Relaxed structures from a DFT study of the fcc Cu(001) / Ru-terminated CsCl-type RuAl(001) junction

They can include metastable forms and reference structures, such as a clean host or a free molecule. Learned potentials proposed many of the starting structures, and made any amorphous part.

The stack (Al30Cu92Ru40), relaxed in r2SCAN under constraints:
162
Lattice="9.2747 0 0 0 9.2747 0 0 0 35" pbc="T T F"
Cu 7.491 0.357 6.5
Cu 3.924 1.07 6.5
Cu 0.357 1.784 6.5
Cu 6.064 2.497 6.5
Cu 2.497 3.21 6.5
Cu 8.205 3.924 6.5
Cu 4.637 4.637 6.5
Cu 1.07 5.351 6.5
Cu 6.778 6.064 6.5
Cu 3.21 6.778 6.5
Cu 8.918 7.491 6.5
Cu 5.351 8.205 6.5
Cu 1.784 8.918 6.5
Cu 0 0 8.242
Cu 5.707 0.713 8.242
Cu 2.14 1.427 8.242
Cu 7.848 2.14 8.242
Cu 4.281 2.854 8.242
Cu 0.713 3.567 8.242
Cu 6.421 4.281 8.242
Cu 2.854 4.994 8.242
Cu 8.561 5.707 8.242
Cu 4.994 6.421 8.242
Cu 1.427 7.134 8.242
Cu 7.134 7.848 8.242
Cu 3.567 8.561 8.242
Cu 7.491 0.357 9.984
Cu 3.924 1.07 9.984
Cu 0.357 1.784 9.984
Cu 6.064 2.497 9.984
Cu 2.497 3.21 9.984
Cu 8.205 3.924 9.984
Cu 4.637 4.637 9.984
Cu 1.07 5.351 9.984
Cu 6.778 6.064 9.984
Cu 3.21 6.778 9.984
Cu 8.918 7.491 9.984
Cu 5.351 8.205 9.984
Cu 1.784 8.918 9.984
Cu 5.69 0.706 11.741
Cu 2.144 1.407 11.712
Cu 4.276 2.873 11.711
Cu 0.731 3.574 11.741
Cu 6.414 4.298 11.741
Cu 2.853 5.022 11.737
Cu 8.582 5.711 11.711
Cu 4.964 6.42 11.737
Cu 1.457 7.135 11.737
Cu 7.114 7.844 11.711
Cu 3.568 8.532 11.737
Cu 0.007 9.257 11.741
Cu 7.848 2.14 11.77
Cu 3.882 1.055 13.435
Cu 2.54 3.226 13.436
Cu 6.762 6.106 13.434
Cu 8.933 7.448 13.434
Cu 7.431 0.287 13.453
Cu 0.425 1.723 13.452
Cu 5.996 2.556 13.451
Cu 8.264 3.992 13.452
Cu 4.579 4.693 13.525
Cu 1.127 5.41 13.527
Cu 5.294 8.145 13.527
Cu 1.842 8.861 13.526
Cu 3.21 6.777 13.625
Cu 7.848 2.14 14.993
Cu 5.578 0.777 15.081
Cu 0.84 3.504 15.079
Cu 6.482 4.409 15.08
Cu 9.213 9.145 15.08
Cu 2.269 1.364 15.246
Cu 4.156 2.918 15.247
Cu 8.623 5.831 15.243
Cu 7.072 7.721 15.244
Cu 2.716 5.03 15.481
Cu 4.952 6.284 15.475
Cu 1.466 7.268 15.474
Cu 3.704 8.522 15.476
Cu 7.27 0.377 16.619
Cu 0.336 1.565 16.618
Cu 6.09 2.717 16.622
Cu 8.421 3.902 16.62
Cu 3.208 6.78 17.236
Cu 2.322 0.08 17.363
Cu 4.827 0.857 17.441
Cu 1.584 3.441 17.436
Cu 4.098 4.187 17.373
Cu 6.552 5.162 17.434
Cu 0.621 5.891 17.367
Cu 5.787 7.671 17.36
Cu 9.142 8.405 17.438
Cu 7.852 2.135 18.113
Ru 3.196 2.138 19.012
Ru 7.845 6.785 19.007
Ru 6.898 0.006 19.083
Ru 0.715 1.194 19.081
Ru 5.726 3.097 19.084
Ru 8.784 4.276 19.084
Ru 2.363 5.113 19.131
Ru 4.878 5.938 19.13
Ru 1.534 7.621 19.134
Ru 4.06 8.448 19.132
Al 7.847 2.142 20.544
Al 5.065 1.146 20.579
Al 1.346 3.148 20.585
Al 6.842 4.925 20.585
Al 8.849 8.64 20.585
Al 2.34 0.268 20.713
Al 4.077 4.008 20.706
Al 0.438 5.91 20.71
Al 5.977 7.647 20.713
Al 3.208 6.781 20.852
Ru 6.941 0.288 22.09
Ru 0.427 1.24 22.093
Ru 3.207 2.142 22.134
Ru 5.99 3.046 22.094
Ru 8.747 3.998 22.093
Ru 7.846 6.78 22.139
Ru 2.26 4.911 22.187
Ru 5.076 5.83 22.189
Ru 1.338 7.727 22.19
Ru 4.158 8.649 22.188
Al 2.273 0.308 23.643
Al 5.081 1.226 23.632
Al 7.845 2.142 23.619
Al 1.334 3.06 23.631
Al 4.142 3.976 23.643
Al 6.928 4.905 23.633
Al 0.407 5.843 23.644
Al 6.01 7.715 23.644
Al 8.761 8.656 23.632
Al 3.208 6.78 23.659
Ru 6.918 0.287 25.142
Ru 0.425 1.215 25.142
Ru 3.208 2.142 25.142
Ru 5.99 3.07 25.142
Ru 8.773 3.997 25.142
Ru 2.28 4.925 25.142
Ru 5.063 5.852 25.142
Ru 7.845 6.78 25.142
Ru 1.353 7.707 25.142
Ru 4.135 8.634 25.142
Al 2.28 0.287 26.658
Al 5.063 1.215 26.658
Al 7.845 2.142 26.658
Al 1.353 3.07 26.658
Al 4.135 3.997 26.658
Al 6.918 4.925 26.658
Al 0.425 5.852 26.658
Al 3.208 6.78 26.658
Al 5.99 7.707 26.658
Al 8.773 8.634 26.658
Ru 6.918 0.287 28.173
Ru 0.425 1.215 28.173
Ru 3.208 2.142 28.173
Ru 5.99 3.07 28.173
Ru 8.773 3.997 28.173
Ru 2.28 4.925 28.173
Ru 5.063 5.852 28.173
Ru 7.845 6.78 28.173
Ru 1.353 7.707 28.173
Ru 4.135 8.634 28.173

The stack (Al30Cu93Ru40), relaxed in r2SCAN under constraints:
163
Lattice="9.2747 0 0 0 9.2747 0 0 0 35" pbc="T T F"
Cu 7.491 0.357 6.5
Cu 3.924 1.07 6.5
Cu 0.357 1.784 6.5
Cu 6.064 2.497 6.5
Cu 2.497 3.21 6.5
Cu 8.205 3.924 6.5
Cu 4.637 4.637 6.5
Cu 1.07 5.351 6.5
Cu 6.778 6.064 6.5
Cu 3.21 6.778 6.5
Cu 8.918 7.491 6.5
Cu 5.351 8.205 6.5
Cu 1.784 8.918 6.5
Cu 0 0 8.242
Cu 5.707 0.713 8.242
Cu 2.14 1.427 8.242
Cu 7.848 2.14 8.242
Cu 4.281 2.854 8.242
Cu 0.713 3.567 8.242
Cu 6.421 4.281 8.242
Cu 2.854 4.994 8.242
Cu 8.561 5.707 8.242
Cu 4.994 6.421 8.242
Cu 1.427 7.134 8.242
Cu 7.134 7.848 8.242
Cu 3.567 8.561 8.242
Cu 7.491 0.357 9.984
Cu 3.924 1.07 9.984
Cu 0.357 1.784 9.984
Cu 6.064 2.497 9.984
Cu 2.497 3.21 9.984
Cu 8.205 3.924 9.984
Cu 4.637 4.637 9.984
Cu 1.07 5.351 9.984
Cu 6.778 6.064 9.984
Cu 3.21 6.778 9.984
Cu 8.918 7.491 9.984
Cu 5.351 8.205 9.984
Cu 1.784 8.918 9.984
Cu 5.699 0.725 11.74
Cu 2.139 1.411 11.721
Cu 7.856 2.132 11.745
Cu 4.283 2.871 11.712
Cu 0.739 3.556 11.748
Cu 6.405 4.287 11.72
Cu 2.869 5.012 11.724
Cu 8.584 5.711 11.729
Cu 4.958 6.419 11.722
Cu 1.454 7.144 11.735
Cu 7.122 7.854 11.731
Cu 3.54 8.551 11.717
Cu 0.019 9.261 11.736
Cu 7.48 0.346 13.446
Cu 3.889 1.073 13.434
Cu 2.568 3.22 13.448
Cu 8.228 3.924 13.415
Cu 6.735 6.064 13.403
Cu 5.235 8.188 13.442
Cu 0.428 1.7 13.496
Cu 6.014 2.578 13.471
Cu 4.586 4.686 13.537
Cu 1.168 5.391 13.467
Cu 8.947 7.482 13.458
Cu 3.209 6.784 13.601
Cu 1.838 8.868 13.559
Cu 6.94 7.81 15.03
Cu 5.606 0.789 15.067
Cu 7.869 2.149 15.059
Cu 0.849 3.543 15.056
Cu 8.648 5.674 15.053
Cu 6.466 4.432 15.166
Cu 9.239 9.125 15.221
Cu 2.3 1.384 15.256
Cu 4.189 2.922 15.312
Cu 4.947 6.333 15.434
Cu 2.771 5.053 15.465
Cu 1.467 7.209 15.463
Cu 3.686 8.552 15.462
Cu 7.281 0.321 16.64
Cu 0.424 1.695 16.641
Cu 6.152 2.717 16.694
Cu 8.49 3.927 16.687
Cu 8.337 7.198 16.762
Cu 1.936 3.452 17.295
Cu 4.334 4.378 17.324
Cu 3.287 6.85 17.264
Cu 5.843 7.671 17.348
Cu 4.846 0.863 17.398
Cu 0.843 5.736 17.376
Cu 2.407 0.186 17.452
Cu 6.769 5.233 17.615
Cu 9.198 8.992 17.976
Cu 7.917 2.083 18.146
Ru 3.396 2.263 19.078
Ru 6.823 0.118 19.174
Ru 0.977 1.613 19.17
Ru 5.83 3.155 19.152
Ru 9.05 4.104 19.151
Ru 2.546 5.127 19.165
Ru 4.982 6.032 19.206
Ru 7.914 6.979 19.187
Ru 1.643 7.635 19.173
Ru 4.189 8.523 19.189
Al 7.939 2.225 20.628
Al 7.026 4.999 20.578
Al 8.982 8.8 20.626
Al 5.164 1.257 20.736
Al 0.53 5.957 20.713
Al 2.447 0.336 20.76
Al 1.544 3.31 20.809
Al 4.228 4.103 20.822
Al 6.076 7.725 20.83
Al 3.313 6.868 20.914
Ru 7.066 0.374 22.174
Ru 0.556 1.343 22.159
Ru 3.335 2.226 22.237
Ru 6.133 3.163 22.185
Ru 8.859 4.101 22.19
Ru 7.981 6.874 22.199
Ru 1.441 7.811 22.239
Ru 2.396 5.041 22.296
Ru 5.208 5.916 22.266
Ru 4.264 8.737 22.27
Al 2.383 0.391 23.719
Al 5.214 1.32 23.71
Al 7.973 2.231 23.702
Al 1.457 3.161 23.717
Al 4.269 4.071 23.73
Al 7.054 5.015 23.724
Al 0.526 5.947 23.728
Al 3.334 6.889 23.743
Al 6.135 7.806 23.722
Al 8.89 8.751 23.709
Ru 7.042 0.385 25.223
Ru 0.549 1.312 25.223
Ru 3.332 2.239 25.223
Ru 6.114 3.167 25.223
Ru 8.897 4.094 25.223
Ru 2.404 5.022 25.223
Ru 5.187 5.949 25.223
Ru 7.969 6.877 25.223
Ru 1.477 7.804 25.223
Ru 4.259 8.732 25.223
Al 2.404 0.385 26.739
Al 5.187 1.312 26.739
Al 7.969 2.239 26.739
Al 1.477 3.167 26.739
Al 4.259 4.094 26.739
Al 7.042 5.022 26.739
Al 0.549 5.949 26.739
Al 3.332 6.877 26.739
Al 6.114 7.804 26.739
Al 8.897 8.732 26.739
Ru 7.042 0.385 28.254
Ru 0.549 1.312 28.254
Ru 3.332 2.239 28.254
Ru 6.114 3.167 28.254
Ru 8.897 4.094 28.254
Ru 2.404 5.022 28.254
Ru 5.187 5.949 28.254
Ru 7.969 6.877 28.254
Ru 1.477 7.804 28.254
Ru 4.259 8.732 28.254

The stack (Al31Cu91Ru41), relaxed in r2SCAN under constraints:
163
Lattice="9.2747 0 0 0 9.2747 0 0 0 35" pbc="T T F"
Cu 7.491 0.357 6.5
Cu 3.924 1.07 6.5
Cu 0.357 1.784 6.5
Cu 6.064 2.497 6.5
Cu 2.497 3.21 6.5
Cu 8.205 3.924 6.5
Cu 4.637 4.637 6.5
Cu 1.07 5.351 6.5
Cu 6.778 6.064 6.5
Cu 3.21 6.778 6.5
Cu 8.918 7.491 6.5
Cu 5.351 8.205 6.5
Cu 1.784 8.918 6.5
Cu 0 0 8.242
Cu 5.707 0.713 8.242
Cu 2.14 1.427 8.242
Cu 7.848 2.14 8.242
Cu 4.281 2.854 8.242
Cu 0.713 3.567 8.242
Cu 6.421 4.281 8.242
Cu 2.854 4.994 8.242
Cu 8.561 5.707 8.242
Cu 4.994 6.421 8.242
Cu 1.427 7.134 8.242
Cu 7.134 7.848 8.242
Cu 3.567 8.561 8.242
Cu 7.491 0.357 9.984
Cu 3.924 1.07 9.984
Cu 0.357 1.784 9.984
Cu 6.064 2.497 9.984
Cu 2.497 3.21 9.984
Cu 8.205 3.924 9.984
Cu 4.637 4.637 9.984
Cu 1.07 5.351 9.984
Cu 6.778 6.064 9.984
Cu 3.21 6.778 9.984
Cu 8.918 7.491 9.984
Cu 5.351 8.205 9.984
Cu 1.784 8.918 9.984
Cu 5.718 0.717 11.728
Cu 7.848 2.14 11.733
Cu 4.281 2.857 11.748
Cu 0.707 3.563 11.745
Cu 6.41 4.285 11.726
Cu 2.849 4.99 11.736
Cu 8.553 5.71 11.719
Cu 4.995 6.425 11.719
Cu 1.422 7.128 11.721
Cu 7.136 7.849 11.708
Cu 3.576 8.562 11.731
Cu 0 9.271 11.721
Cu 2.146 1.426 11.751
Cu 7.502 0.324 13.473
Cu 3.966 1.052 13.476
Cu 0.337 1.756 13.471
Cu 6.082 2.498 13.478
Cu 2.495 3.218 13.488
Cu 8.161 3.954 13.465
Cu 4.648 4.67 13.473
Cu 1.037 5.378 13.463
Cu 6.773 6.098 13.467
Cu 3.221 6.778 13.457
Cu 8.886 7.489 13.47
Cu 5.394 8.197 13.47
Cu 1.771 8.876 13.453
Cu 2.147 1.357 15.121
Cu 0.633 3.597 15.126
Cu 5.804 0.675 15.231
Cu 7.847 2.119 15.197
Cu 4.319 2.87 15.168
Cu 6.397 4.355 15.224
Cu 2.831 5.048 15.163
Cu 1.383 7.127 15.227
Cu 3.614 8.509 15.159
Cu 9.259 9.194 15.239
Cu 8.489 5.785 15.256
Cu 5.059 6.472 15.27
Cu 7.13 7.835 15.38
Cu 2.393 3.203 16.689
Cu 3.997 0.996 16.758
Cu 0.414 1.709 16.83
Cu 8.157 3.974 16.849
Cu 6.102 2.581 16.934
Cu 4.584 4.695 16.919
Cu 3.243 6.792 16.881
Cu 1.897 8.884 16.93
Cu 0.937 5.341 16.955
Cu 7.595 0.37 17.076
Cu 8.909 7.439 17.213
Cu 5.366 8.302 17.223
Cu 6.65 6.09 17.367
Al 3.948 2.653 18.412
Ru 8.105 2.374 18.744
Ru 2.695 4.846 18.675
Ru 0.446 0.114 18.944
Ru 1.7 7.115 18.874
Ru 5.965 1.061 18.986
Ru 1.294 2.742 18.97
Ru 3.29 0.269 19.113
Ru 8.549 5.133 19.071
Ru 4.454 6.822 19.148
Ru 7.252 8.027 19.106
Ru 5.738 4.17 19.155
Al 6.496 6.081 20.633
Al 9.145 7.068 20.65
Al 8.134 0.536 20.754
Al 1.848 1.32 20.842
Al 4.646 2.336 20.847
Al 0.874 4.35 20.781
Al 3.786 5.089 20.841
Al 5.393 8.731 20.762
Al 7.375 3.352 20.853
Al 2.797 7.9 20.901
Ru 9.246 2.363 22.184
Ru 2.703 3.28 22.21
Ru 8.313 5.188 22.231
Ru 1.803 6.088 22.242
Ru 7.344 7.914 22.216
Ru 0.825 8.835 22.217
Ru 3.661 0.502 22.277
Ru 6.42 1.404 22.262
Ru 5.546 4.213 22.269
Ru 4.608 6.949 22.284
Al 8.294 0.501 23.726
Al 1.791 1.419 23.734
Al 4.58 2.37 23.744
Al 7.393 3.281 23.726
Al 0.863 4.214 23.729
Al 3.652 5.119 23.742
Al 9.211 7.003 23.741
Al 2.727 7.927 23.744
Al 6.462 6.065 23.753
Al 5.518 8.832 23.75
Ru 3.66 0.499 25.238
Ru 6.443 1.427 25.238
Ru 9.225 2.354 25.238
Ru 2.733 3.282 25.238
Ru 5.515 4.209 25.238
Ru 8.298 5.137 25.238
Ru 1.805 6.064 25.238
Ru 4.588 6.992 25.238
Ru 7.37 7.919 25.238
Ru 0.878 8.847 25.238
Al 8.298 0.499 26.753
Al 1.805 1.427 26.753
Al 4.588 2.354 26.753
Al 7.37 3.282 26.753
Al 0.878 4.209 26.753
Al 3.66 5.137 26.753
Al 6.443 6.064 26.753
Al 9.225 6.992 26.753
Al 2.733 7.919 26.753
Al 5.515 8.847 26.753
Ru 3.66 0.499 28.268
Ru 6.443 1.427 28.268
Ru 9.225 2.354 28.268
Ru 2.733 3.282 28.268
Ru 5.515 4.209 28.268
Ru 8.298 5.137 28.268
Ru 1.805 6.064 28.268
Ru 4.588 6.992 28.268
Ru 7.37 7.919 28.268
Ru 0.878 8.847 28.268

The stack (Al30Cu90Ru40), relaxed in r2SCAN under constraints:
160
Lattice="9.2747 0 0 0 9.2747 0 0 0 35" pbc="T T F"
Cu 7.491 0.357 6.5
Cu 3.924 1.07 6.5
Cu 0.357 1.784 6.5
Cu 6.064 2.497 6.5
Cu 2.497 3.21 6.5
Cu 8.205 3.924 6.5
Cu 4.637 4.637 6.5
Cu 1.07 5.351 6.5
Cu 6.778 6.064 6.5
Cu 3.21 6.778 6.5
Cu 8.918 7.491 6.5
Cu 5.351 8.205 6.5
Cu 1.784 8.918 6.5
Cu 0 0 8.242
Cu 5.707 0.713 8.242
Cu 2.14 1.427 8.242
Cu 7.848 2.14 8.242
Cu 4.281 2.854 8.242
Cu 0.713 3.567 8.242
Cu 6.421 4.281 8.242
Cu 2.854 4.994 8.242
Cu 8.561 5.707 8.242
Cu 4.994 6.421 8.242
Cu 1.427 7.134 8.242
Cu 7.134 7.848 8.242
Cu 3.567 8.561 8.242
Cu 7.491 0.357 9.984
Cu 3.924 1.07 9.984
Cu 0.357 1.784 9.984
Cu 6.064 2.497 9.984
Cu 2.497 3.21 9.984
Cu 8.205 3.924 9.984
Cu 4.637 4.637 9.984
Cu 1.07 5.351 9.984
Cu 6.778 6.064 9.984
Cu 3.21 6.778 9.984
Cu 8.918 7.491 9.984
Cu 5.351 8.205 9.984
Cu 1.784 8.918 9.984
Cu 5.699 0.704 11.722
Cu 2.148 1.436 11.722
Cu 4.246 2.89 11.721
Cu 0.739 3.606 11.734
Cu 6.385 4.293 11.722
Cu 8.561 5.708 11.695
Cu 1.462 7.122 11.722
Cu 7.109 7.809 11.734
Cu 3.601 8.524 11.721
Cu 7.84 2.152 11.758
Cu 2.872 5.019 11.755
Cu 4.976 6.396 11.756
Cu 0.008 9.262 11.758
Cu 7.43 0.301 13.424
Cu 3.924 1.07 13.408
Cu 0.417 1.839 13.423
Cu 5.956 2.559 13.438
Cu 8.193 4.022 13.418
Cu 8.929 7.393 13.419
Cu 1.891 8.856 13.438
Cu 2.516 3.296 13.529
Cu 1.122 5.42 13.523
Cu 6.726 5.995 13.524
Cu 5.332 8.119 13.53
Cu 4.595 4.651 13.62
Cu 3.252 6.764 13.62
Cu 7.812 2.221 14.904
Cu 0.035 9.195 14.904
Cu 5.613 0.733 15.067
Cu 2.234 1.408 15.067
Cu 0.643 3.699 15.19
Cu 8.561 5.706 15.25
Cu 7.206 7.714 15.193
Cu 4.187 2.809 15.413
Cu 6.357 4.135 15.385
Cu 1.489 7.28 15.385
Cu 3.659 8.607 15.412
Cu 2.738 5.091 15.481
Cu 5.109 6.324 15.482
Cu 7.486 0.451 16.409
Cu 0.36 1.69 16.409
Cu 2.058 3.282 17.113
Cu 5.786 8.135 17.112
Cu 4.394 4.486 17.172
Cu 3.451 6.929 17.171
Cu 2.472 0.658 17.329
Cu 5.374 1.484 17.329
Cu 7.697 2.761 17.271
Cu 7.283 5.277 17.293
Cu 0.561 6.14 17.294
Cu 0.149 8.655 17.272
Ru 7.304 0.496 18.845
Ru 0.542 1.645 18.845
Ru 9.195 4.199 18.79
Ru 2.432 5.242 18.808
Ru 5.414 6.175 18.808
Ru 7.924 7.218 18.79
Ru 3.628 2.479 18.859
Ru 6.03 3.508 18.873
Ru 1.816 7.909 18.873
Ru 4.218 8.937 18.859
Al 7.241 5.233 20.336
Al 0.604 6.184 20.336
Al 2.465 0.671 20.367
Al 5.38 1.47 20.366
Al 8.007 2.492 20.364
Al 1.668 3.356 20.402
Al 4.311 4.39 20.426
Al 3.534 7.027 20.426
Al 6.177 8.06 20.403
Al 9.113 8.925 20.364
Ru 9.037 4.309 21.849
Ru 8.083 7.108 21.849
Ru 7.196 0.599 21.873
Ru 0.65 1.543 21.873
Ru 3.486 2.451 21.872
Ru 6.218 3.403 21.853
Ru 2.496 5.251 21.884
Ru 5.349 6.165 21.884
Ru 1.628 8.014 21.853
Ru 4.36 8.966 21.872
Al 2.518 0.611 23.361
Al 5.328 1.531 23.361
Al 8.082 2.475 23.359
Al 1.609 3.381 23.361
Al 4.377 4.321 23.364
Al 7.187 5.236 23.358
Al 0.659 6.181 23.358
Al 3.468 7.096 23.364
Al 6.237 8.035 23.361
Al 9.038 8.942 23.359
Ru 7.169 0.607 24.863
Ru 0.677 1.535 24.863
Ru 3.459 2.462 24.863
Ru 6.241 3.39 24.863
Ru 9.024 4.317 24.863
Ru 2.532 5.245 24.863
Ru 5.314 6.172 24.863
Ru 8.096 7.1 24.863
Ru 1.604 8.027 24.863
Ru 4.386 8.954 24.863
Al 2.532 0.607 26.378
Al 5.314 1.535 26.378
Al 8.096 2.462 26.378
Al 1.604 3.39 26.378
Al 4.386 4.317 26.378
Al 7.169 5.245 26.378
Al 0.677 6.172 26.378
Al 3.459 7.1 26.378
Al 6.241 8.027 26.378
Al 9.024 8.954 26.378
Ru 7.169 0.607 27.893
Ru 0.677 1.535 27.893
Ru 3.459 2.462 27.893
Ru 6.241 3.39 27.893
Ru 9.024 4.317 27.893
Ru 2.532 5.245 27.893
Ru 5.314 6.172 27.893
Ru 8.096 7.1 27.893
Ru 1.604 8.027 27.893
Ru 4.386 8.954 27.893

The stack (Al30Cu91Ru40), relaxed in r2SCAN under constraints:
161
Lattice="9.2747 0 0 0 9.2747 0 0 0 35" pbc="T T F"
Cu 7.491 0.357 6.5
Cu 3.924 1.07 6.5
Cu 0.357 1.784 6.5
Cu 6.064 2.497 6.5
Cu 2.497 3.21 6.5
Cu 8.205 3.924 6.5
Cu 4.637 4.637 6.5
Cu 1.07 5.351 6.5
Cu 6.778 6.064 6.5
Cu 3.21 6.778 6.5
Cu 8.918 7.491 6.5
Cu 5.351 8.205 6.5
Cu 1.784 8.918 6.5
Cu 0 0 8.242
Cu 5.707 0.713 8.242
Cu 2.14 1.427 8.242
Cu 7.848 2.14 8.242
Cu 4.281 2.854 8.242
Cu 0.713 3.567 8.242
Cu 6.421 4.281 8.242
Cu 2.854 4.994 8.242
Cu 8.561 5.707 8.242
Cu 4.994 6.421 8.242
Cu 1.427 7.134 8.242
Cu 7.134 7.848 8.242
Cu 3.567 8.561 8.242
Cu 7.491 0.357 9.984
Cu 3.924 1.07 9.984
Cu 0.357 1.784 9.984
Cu 6.064 2.497 9.984
Cu 2.497 3.21 9.984
Cu 8.205 3.924 9.984
Cu 4.637 4.637 9.984
Cu 1.07 5.351 9.984
Cu 6.778 6.064 9.984
Cu 3.21 6.778 9.984
Cu 8.918 7.491 9.984
Cu 5.351 8.205 9.984
Cu 1.784 8.918 9.984
Cu 0.006 0.002 11.709
Cu 5.68 0.711 11.739
Cu 2.165 1.429 11.737
Cu 7.824 2.11 11.711
Cu 4.291 2.826 11.738
Cu 6.397 4.262 11.729
Cu 2.879 4.987 11.719
Cu 4.978 6.444 11.714
Cu 1.448 7.156 11.734
Cu 7.11 7.87 11.738
Cu 3.569 8.592 11.735
Cu 0.728 3.548 11.755
Cu 8.56 5.706 11.762
Cu 0.352 1.707 13.447
Cu 8.141 3.828 13.408
Cu 1.161 5.356 13.429
Cu 6.69 6.093 13.425
Cu 8.927 7.562 13.427
Cu 7.451 0.379 13.49
Cu 6.024 2.413 13.54
Cu 2.578 3.18 13.496
Cu 4.635 4.623 13.466
Cu 3.258 6.823 13.47
Cu 5.286 8.276 13.539
Cu 1.83 8.976 13.513
Cu 3.921 1.069 13.622
Cu 8.527 5.692 14.915
Cu 0.695 3.511 14.962
Cu 6.398 4.233 15.122
Cu 1.485 7.165 15.088
Cu 7.101 7.886 15.136
Cu 9.253 0.012 15.243
Cu 3.002 5.031 15.244
Cu 4.955 6.488 15.245
Cu 7.875 2.033 15.323
Cu 2.115 1.499 15.38
Cu 4.331 2.877 15.396
Cu 5.665 0.651 15.515
Cu 3.451 8.613 15.525
Cu 1.009 5.225 16.511
Cu 8.177 4.053 16.703
Cu 6.871 6.106 16.715
Cu 8.989 7.293 16.687
Cu 0.615 2.563 17.127
Cu 5.025 4.702 17.062
Cu 3.856 1.298 17.199
Cu 7.4 9.097 17.23
Cu 1.183 0.156 17.332
Cu 6.437 2.312 17.292
Cu 2.811 3.744 17.334
Cu 2.162 7.14 17.438
Cu 4.937 7.798 17.353
Ru 8.556 1.348 18.915
Ru 7.21 4.357 18.897
Ru 1.081 5.06 18.924
Ru 3.782 5.896 18.92
Ru 5.595 0.454 18.958
Ru 2.06 2.007 19.027
Ru 4.718 3.11 18.999
Ru 6.867 6.993 18.978
Ru 9.217 7.897 19.034
Ru 3.082 8.877 18.988
Al 6.66 2.295 20.449
Al 0.074 3.25 20.378
Al 1.953 6.933 20.418
Al 2.856 4.094 20.465
Al 5.604 5.109 20.549
Al 8.528 5.916 20.537
Al 4.818 7.766 20.467
Al 1.023 0.357 20.563
Al 3.866 1.359 20.645
Al 7.503 8.876 20.561
Ru 5.686 0.423 22.018
Ru 8.478 1.397 21.996
Ru 1.939 2.28 21.987
Ru 4.763 3.219 22.005
Ru 7.518 4.128 21.989
Ru 1.06 5.039 21.999
Ru 3.786 5.988 21.987
Ru 6.633 6.919 22.004
Ru 0.111 7.822 22.012
Ru 2.917 8.735 21.99
Al 1.049 0.415 23.486
Al 3.812 1.351 23.491
Al 6.607 2.277 23.497
Al 0.112 3.217 23.503
Al 2.904 4.122 23.497
Al 5.673 5.073 23.49
Al 8.467 5.973 23.496
Al 1.964 6.912 23.501
Al 4.759 7.831 23.489
Al 7.546 8.782 23.493
Ru 5.68 0.422 24.995
Ru 8.463 1.349 24.995
Ru 1.971 2.277 24.995
Ru 4.753 3.204 24.995
Ru 7.535 4.132 24.995
Ru 1.043 5.059 24.995
Ru 3.826 5.987 24.995
Ru 6.608 6.914 24.995
Ru 0.116 7.842 24.995
Ru 2.898 8.769 24.995
Al 1.043 0.422 26.511
Al 3.826 1.349 26.511
Al 6.608 2.277 26.511
Al 0.116 3.204 26.511
Al 2.898 4.132 26.511
Al 5.68 5.059 26.511
Al 8.463 5.987 26.511
Al 1.971 6.914 26.511
Al 4.753 7.842 26.511
Al 7.535 8.769 26.511
Ru 5.68 0.422 28.026
Ru 8.463 1.349 28.026
Ru 1.971 2.277 28.026
Ru 4.753 3.204 28.026
Ru 7.535 4.132 28.026
Ru 1.043 5.059 28.026
Ru 3.826 5.987 28.026
Ru 6.608 6.914 28.026
Ru 0.116 7.842 28.026
Ru 2.898 8.769 28.026
